Relaxed structures from a DFT study of the Σ3 (441)/(225)[1-10] asymmetric tilt grain boundary in CsCl-type IrAl

They can include metastable forms and reference structures, such as a clean host or a free molecule. Learned potentials proposed many of the starting structures, and made any amorphous part.

One form of the boundary (48 Al and 48 Ir atoms), relaxed in r2SCAN:
96
Lattice="4.2336 0 0 2.1168 12.1601 -0.0018 2.1168 -5.718 25.9331" pbc="T T T"
Ir 1.058 6.08 0
Al 3.175 4.63 0.238
Ir 1.058 3.158 0.469
Al 3.175 1.703 0.699
Ir 1.058 0.197 1.016
Al 5.292 10.839 1.339
Ir 3.175 9.368 1.611
Al 5.292 7.902 1.878
Ir 3.175 6.446 2.09
Al 5.292 4.999 2.364
Ir 3.175 3.514 2.531
Al 1.058 2.061 2.826
Ir 3.175 0.614 2.999
Al 3.175 11.243 3.389
Ir 5.292 9.734 3.639
Ir 5.292 6.837 4.178
Al 3.175 8.241 4.288
Ir 5.292 3.898 4.594
Al 3.175 5.362 4.58
Al 3.175 2.467 4.966
Ir 1.058 1.012 5.116
Al 3.175 -0.409 5.163
Ir 3.175 10.25 5.754
Al 5.292 5.535 6.462
Ir 5.292 8.076 6.722
Ir 3.175 1.096 7.188
Al 5.292 10.553 7.221
Al 3.175 3.703 7.409
Ir 3.175 6.227 7.739
Al 3.175 8.809 7.92
Al 5.292 1.915 8.268
Ir 1.058 -0.699 8.365
Ir 5.292 4.426 8.797
Al 5.292 7.022 9.018
Ir 5.292 9.573 9.409
Al 3.175 0.082 9.558
Ir 3.175 2.636 9.819
Al 3.175 5.22 10.063
Ir 3.175 7.785 10.383
Al 1.058 -1.781 10.615
Ir 5.292 0.82 10.877
Al 5.292 3.376 11.111
Ir 5.292 5.962 11.425
Al 5.292 8.517 11.693
Ir 3.175 -1.031 11.914
Al 3.175 1.561 12.165
Ir 3.175 4.128 12.441
Al 3.175 6.702 12.718
Ir 3.175 9.299 12.964
Al 5.292 -0.263 13.214
Ir 5.292 2.31 13.491
Al 5.292 4.877 13.767
Ir 5.292 7.469 14.018
Al 3.175 -2.078 14.239
Ir 3.175 0.476 14.507
Al 3.175 3.062 14.821
Ir 3.175 5.618 15.055
Al 7.409 8.219 15.317
Ir 5.292 -1.347 15.55
Al 5.292 1.218 15.869
Ir 5.292 3.802 16.113
Al 5.292 6.357 16.374
Ir 3.175 -3.134 16.524
Al 3.175 -0.584 16.914
Ir 3.175 2.013 17.135
Ir 7.409 7.137 17.567
Al 3.175 4.524 17.664
Al 5.292 -2.371 18.012
Ir 5.292 0.211 18.193
Al 5.292 2.735 18.523
Al 3.175 -4.115 18.711
Ir 5.292 5.343 18.744
Ir 3.175 -1.638 19.21
Al 3.175 0.903 19.471
Ir 5.292 -3.812 20.178
Ir 7.409 5.426 20.817
Al 5.292 6.847 20.77
Al 5.292 3.971 20.967
Ir 3.175 2.541 21.338
Al 5.292 1.076 21.352
Al 5.292 -1.802 21.644
Ir 3.175 -0.399 21.754
Ir 3.175 -3.296 22.293
Al 5.292 -4.805 22.543
Ir 5.292 5.824 22.934
Al 7.409 4.377 23.106
Ir 5.292 2.925 23.402
Al 3.175 1.439 23.568
Ir 5.292 -0.007 23.842
Al 3.175 -1.463 24.055
Ir 5.292 -2.929 24.321
Al 3.175 -4.401 24.593
Ir 7.409 6.241 24.917
Al 5.292 4.736 25.234
Ir 7.409 3.28 25.463
Al 5.292 1.808 25.695

One form of the boundary (48 Al and 48 Ir atoms), relaxed in r2SCAN:
96
Lattice="4.2336 0 0 2.1168 12.1601 -0.0012 2.1168 5.2659 26.0692" pbc="T T T"
Al 2.117 0 0
Ir 2.117 10.706 0.23
Al 4.234 9.245 0.495
Ir 2.117 7.76 0.727
Al 4.234 6.292 1.024
Ir 2.117 4.787 1.302
Al 4.234 3.284 1.611
Ir 2.117 1.819 1.84
Al 6.35 12.507 2.16
Ir 4.234 11.069 2.339
Al 2.117 9.638 2.555
Ir 4.234 8.128 2.775
Al 2.117 6.673 3.078
Ir 4.234 5.181 3.312
Al 2.117 3.647 3.649
Ir 4.234 2.178 3.907
Al 4.234 12.877 4.379
Ir 6.35 11.409 4.49
Ir 2.117 8.585 4.774
Al 4.234 7.131 5.198
Ir 2.117 5.614 5.336
Al 4.234 10.073 5.316
Al 4.234 4.106 5.566
Ir 2.117 2.69 5.972
Al 6.35 12.755 6.819
Al 2.117 7.51 6.983
Ir 2.117 10.093 7.071
Ir 4.234 3.009 7.724
Al 4.234 5.651 7.765
Ir 4.234 8.226 8.165
Al 4.234 10.91 8.202
Ir 4.234 13.419 8.543
Al 2.117 3.88 8.719
Ir 2.117 6.398 9.192
Al 2.117 9.052 9.394
Ir 6.35 11.607 9.602
Al 6.35 14.144 9.924
Ir 4.234 4.611 10.2
Al 4.234 7.196 10.447
Ir 4.234 9.799 10.702
Al 4.234 12.37 10.865
Ir 2.117 2.793 11.224
Al 2.117 5.358 11.488
Ir 2.117 7.959 11.76
Al 6.35 10.556 11.948
Ir 6.35 13.117 12.236
Al 4.234 3.545 12.518
Ir 4.234 6.12 12.795
Al 4.234 8.712 13.035
Ir 4.234 11.304 13.275
Al 4.234 13.879 13.551
Ir 2.117 4.307 13.833
Al 2.117 6.867 14.121
Ir 6.35 9.464 14.31
Al 6.35 12.065 14.582
Ir 6.35 14.631 14.845
Al 4.234 5.054 15.205
Ir 4.234 7.625 15.368
Al 4.234 10.227 15.623
Ir 4.234 12.812 15.87
Al 2.117 3.279 16.146
Ir 2.117 5.816 16.468
Al 6.35 8.371 16.675
Ir 6.35 11.025 16.878
Al 6.35 13.544 17.351
Ir 4.234 4.005 17.527
Al 4.234 6.513 17.867
Ir 4.234 9.197 17.905
Al 4.234 11.773 18.305
Ir 4.234 14.415 18.346
Ir 6.35 7.33 18.999
Al 6.35 9.913 19.087
Al 2.117 4.668 19.25
Ir 6.35 14.734 20.098
Al 4.234 13.317 20.503
Ir 6.35 11.81 20.733
Al 4.234 7.35 20.754
Al 4.234 10.292 20.871
Ir 6.35 8.839 21.295
Ir 2.117 6.014 21.58
Al 4.234 4.546 21.691
Ir 4.234 15.245 22.163
Al 6.35 13.776 22.421
Ir 4.234 12.242 22.758
Al 6.35 10.75 22.991
Ir 4.234 9.295 23.295
Al 6.35 7.786 23.515
Ir 4.234 6.355 23.731
Al 2.117 4.917 23.91
Ir 6.35 15.605 24.23
Al 4.234 14.14 24.458
Ir 6.35 12.637 24.767
Al 4.234 11.131 25.045
Ir 6.35 9.663 25.342
Al 4.234 8.179 25.575
Ir 6.35 6.718 25.84

One form of the boundary (53 Al and 53 Ir atoms), relaxed in r2SCAN:
106
Lattice="4.2336 0 0 2.1168 12.1601 0.0013 2.1168 -1.3401 28.608" pbc="T T T"
Al 2.117 0 0
Ir 2.117 10.695 0.287
Al 4.234 9.224 0.535
Ir 2.117 7.744 0.795
Al 4.234 6.26 1.055
Ir 2.117 4.791 1.263
Al 4.234 3.313 1.544
Ir 2.117 1.836 1.787
Al 4.234 0.377 2.102
Ir 4.234 11.063 2.368
Al 2.117 9.591 2.651
Ir 4.234 8.124 2.847
Al 2.117 6.62 3.15
Ir 4.234 5.153 3.338
Al 2.117 3.727 3.601
Ir 4.234 2.211 3.832
Al 2.117 0.724 4.21
Ir 6.35 11.441 4.463
Al 4.234 9.96 4.775
Ir 2.117 8.482 4.924
Al 4.234 7.036 5.147
Ir 2.117 5.529 5.398
Ir 2.117 2.635 5.81
Al 4.234 4.021 5.981
Al 4.234 1.211 6.283
Ir 4.234 11.791 6.631
Al 6.35 10.201 6.801
Ir 4.234 8.861 7.084
Ir 4.234 6.06 7.334
Al 2.117 7.334 7.902
Al 2.117 1.762 8.048
Ir 2.117 4.236 8.204
Al 4.234 -0.106 8.77
Ir 4.234 2.354 9.247
Al 4.234 4.899 9.461
Al 4.234 10.06 9.532
Ir 4.234 7.521 9.628
Ir 2.117 0.495 10.171
Al 2.117 3.163 10.471
Ir 2.117 5.722 10.733
Al 6.35 8.334 10.743
Ir 6.35 10.863 11.046
Al 4.234 1.288 11.48
Ir 4.234 3.88 11.806
Al 4.234 6.498 11.94
Ir 4.234 9.087 12.143
Al 2.117 -0.538 12.454
Ir 2.117 2.05 12.81
Al 2.117 4.66 13.027
Ir 6.35 7.263 13.231
Al 6.35 9.838 13.434
Ir 4.234 0.238 13.813
Al 4.234 2.802 14.12
Ir 4.234 5.412 14.304
Al 4.234 8.021 14.488
Ir 4.234 10.585 14.796
Al 2.117 0.985 15.174
Ir 2.117 3.56 15.377
Al 6.35 6.163 15.581
Ir 6.35 8.773 15.798
Al 6.35 11.361 16.154
Ir 4.234 1.736 16.465
Al 4.234 4.325 16.669
Ir 4.234 6.943 16.802
Al 4.234 9.535 17.128
Ir 2.117 -0.04 17.562
Al 2.117 2.489 17.865
Ir 6.35 5.101 17.875
Al 6.35 7.66 18.137
Ir 6.35 10.328 18.437
Ir 4.234 3.302 18.981
Al 4.234 0.763 19.076
Al 4.234 5.924 19.147
Ir 4.234 8.469 19.361
Al 4.234 10.93 19.838
Ir 6.35 6.587 20.404
Al 6.35 9.061 20.56
Al 6.35 3.489 20.707
Ir 4.234 4.763 21.274
Ir 4.234 1.963 21.524
Al 2.117 0.622 21.807
Ir 4.234 -0.968 21.977
Al 4.234 9.612 22.325
Al 4.234 6.802 22.627
Ir 6.35 8.188 22.799
Ir 6.35 5.294 23.21
Al 4.234 3.787 23.462
Ir 6.35 2.341 23.684
Al 4.234 0.863 23.833
Ir 2.117 -0.618 24.145
Al 6.35 10.099 24.398
Ir 4.234 8.612 24.777
Al 6.35 7.096 25.008
Ir 4.234 5.67 25.27
Al 6.35 4.203 25.459
Ir 4.234 2.699 25.761
Al 6.35 1.232 25.957
Ir 4.234 -0.24 26.24
Al 4.234 10.446 26.506
Ir 6.35 8.987 26.821
Al 4.234 7.51 27.064
Ir 6.35 6.032 27.345
Al 4.234 4.563 27.553
Ir 6.35 3.079 27.813
Al 4.234 1.599 28.073
Ir 6.35 0.128 28.321

One form of the boundary (94 Al and 94 Ir atoms), relaxed in r2SCAN:
188
Lattice="8.4672 0 -0.0014 -2.1168 12.1601 0.0011 -2.1097 2.8543 25.4478" pbc="T T T"
Al 1.055 6.081 0
Al 5.291 6.081 -0.001
Ir 3.175 4.605 0.26
Ir 7.409 4.608 0.262
Al 1.058 3.131 0.527
Al 5.293 3.133 0.518
Ir 3.174 1.659 0.776
Ir 7.41 1.659 0.771
Al 5.293 0.184 1.04
Al 1.057 0.173 1.068
Ir 1.062 10.868 1.304
Ir 5.288 10.871 1.297
Al -1.06 9.414 1.558
Al 3.176 9.407 1.559
Ir 1.062 7.927 1.801
Ir 5.289 7.928 1.799
Al -1.059 6.459 2.09
Al 3.176 6.46 2.089
Ir 1.059 4.986 2.306
Ir 5.291 4.983 2.302
Al 3.173 3.503 2.622
Al 7.411 3.501 2.622
Ir 1.058 2.025 2.848
Ir 5.293 2.026 2.834
Al 3.175 0.591 3.136
Al 7.409 0.59 3.134
Ir 3.175 11.23 3.346
Ir -1.058 11.232 3.368
Ir -1.059 8.328 3.819
Al 1.021 9.737 3.821
Al 5.328 9.739 3.815
Ir 3.175 8.339 3.858
Al 1.056 6.888 4.288
Al 5.294 6.888 4.286
Ir -1.059 5.406 4.356
Ir 3.175 5.414 4.356
Al 1.059 3.918 4.626
Al 5.291 3.921 4.623
Ir 3.178 2.461 4.901
Ir 7.407 2.46 4.902
Al 5.292 0.894 5.318
Al 1.058 0.832 5.383
Ir 1.071 11.684 5.379
Ir 5.279 11.685 5.378
Al 3.176 10.161 5.768
Al -1.059 7.262 6.088
Al 3.177 7.259 6.094
Ir -1.056 9.781 6.271
Ir 1.06 2.823 6.831
Ir 5.291 2.834 6.833
Al 1.052 5.388 6.917
Al 5.301 5.391 6.915
Ir 1.068 7.93 7.327
Ir 5.285 7.931 7.327
Al 1.002 10.536 7.533
Al 5.352 10.534 7.532
Ir 3.184 0.973 7.778
Ir 7.403 0.971 7.776
Al -1.056 3.585 7.88
Al 3.174 3.593 7.881
Ir 3.175 6.13 8.337
Ir -1.057 6.104 8.351
Al 3.176 8.759 8.502
Al -1.057 8.749 8.55
Ir 3.177 11.271 8.796
Ir -1.057 11.307 8.853
Al 1.06 1.694 9.035
Al 5.293 1.69 9.032
Ir 1.066 4.326 9.355
Ir 5.287 4.327 9.356
Al 1.061 6.902 9.598
Al 5.291 6.902 9.597
Ir 1.069 9.49 9.888
Ir 5.284 9.491 9.887
Al 1.069 12.097 10.06
Al 5.284 12.097 10.06
Ir -1.059 2.507 10.381
Ir 3.178 2.503 10.385
Al -1.057 5.06 10.641
Al 3.177 5.067 10.635
Ir -1.057 7.677 10.923
Ir 3.177 7.677 10.93
Al -1.057 10.265 11.139
Al 3.176 10.274 11.13
Ir -1.057 12.834 11.424
Ir 3.177 12.842 11.43
Al 1.06 3.247 11.664
Al 5.293 3.252 11.666
Ir 1.059 5.829 11.944
Ir 5.294 5.831 11.944
Al 1.061 8.426 12.207
Al 5.293 8.427 12.206
Ir 1.062 11.014 12.455
Ir 5.291 11.014 12.454
Al 3.177 1.428 12.724
Al 7.41 1.428 12.722
Ir -1.055 4.002 12.993
Ir 3.174 4.002 12.992
Al -1.056 6.589 13.242
Al 3.176 6.59 13.24
Ir -1.058 9.185 13.503
Ir 3.178 9.187 13.503
Al -1.057 11.764 13.781
Al 3.176 11.769 13.784
Ir 1.059 2.174 14.018
Ir 5.294 2.182 14.024
Al 1.06 4.742 14.318
Al 5.293 4.751 14.308
Ir 1.06 7.339 14.517
Ir 5.294 7.339 14.524
Al 1.06 9.949 14.812
Al 5.294 9.956 14.806
Ir 1.059 12.513 15.063
Ir 5.295 12.509 15.066
Al -1.048 2.919 15.387
Al 3.167 2.919 15.387
Ir -1.048 5.525 15.56
Ir 3.168 5.526 15.559
Al 3.175 8.114 15.849
Al -1.055 8.114 15.85
Ir -1.05 10.689 16.091
Ir 3.171 10.69 16.092
Al -1.057 13.326 16.415
Al 3.177 13.322 16.412
Ir 5.294 3.709 16.594
Ir 1.06 3.745 16.652
Al 1.06 6.257 16.945
Al 5.293 6.267 16.897
Ir 1.061 8.886 17.111
Ir 5.293 8.912 17.097
Al 1.063 11.423 17.566
Al 5.292 11.431 17.567
Ir -3.166 14.045 17.671
Ir 1.053 14.043 17.669
Al -1.115 4.482 17.916
Al 3.235 4.48 17.914
Ir -1.048 7.085 18.12
Ir 3.169 7.086 18.121
Al -1.065 9.625 18.533
Al 3.185 9.628 18.531
Ir -1.055 12.182 18.615
Ir 3.176 12.193 18.616
Ir 5.292 5.235 19.177
Al 1.06 7.757 19.353
Al 5.295 7.754 19.359
Al 1.06 4.855 19.68
Ir -1.042 3.331 20.069
Ir 3.166 3.332 20.068
Al -1.055 14.122 20.13
Al 3.178 14.184 20.064
Ir -3.17 12.556 20.545
Ir 1.059 12.555 20.547
Al -1.055 11.095 20.824
Al 3.178 11.098 20.821
Ir 1.062 9.602 21.091
Ir 5.295 9.61 21.092
Al -1.057 8.128 21.161
Al 3.18 8.128 21.159
Al -1.092 5.277 21.632
Al 3.215 5.279 21.626
Ir 1.062 6.677 21.59
Ir 5.296 6.688 21.628
Ir 1.061 3.786 22.102
Ir 5.295 3.784 22.079
Al -3.172 14.426 22.313
Al 1.062 14.425 22.311
Ir -1.056 12.99 22.613
Ir 3.178 12.991 22.599
Al -3.175 11.515 22.826
Al 1.063 11.513 22.825
Ir -1.055 10.033 23.145
Ir 3.178 10.03 23.141
Al 1.061 8.556 23.358
Al 5.296 8.557 23.357
Ir -1.052 7.088 23.648
Ir 3.175 7.089 23.647
Al 1.06 5.609 23.888
Al 5.296 5.602 23.889
Ir -1.051 4.145 24.15
Ir 3.174 4.148 24.143
Al -1.057 14.832 24.407
Al 3.18 14.843 24.379
Ir -3.174 13.357 24.676
Ir 1.062 13.357 24.671
Al -1.056 11.883 24.929
Al 3.178 11.885 24.921
Ir -3.172 10.408 25.186
Ir 1.062 10.411 25.187
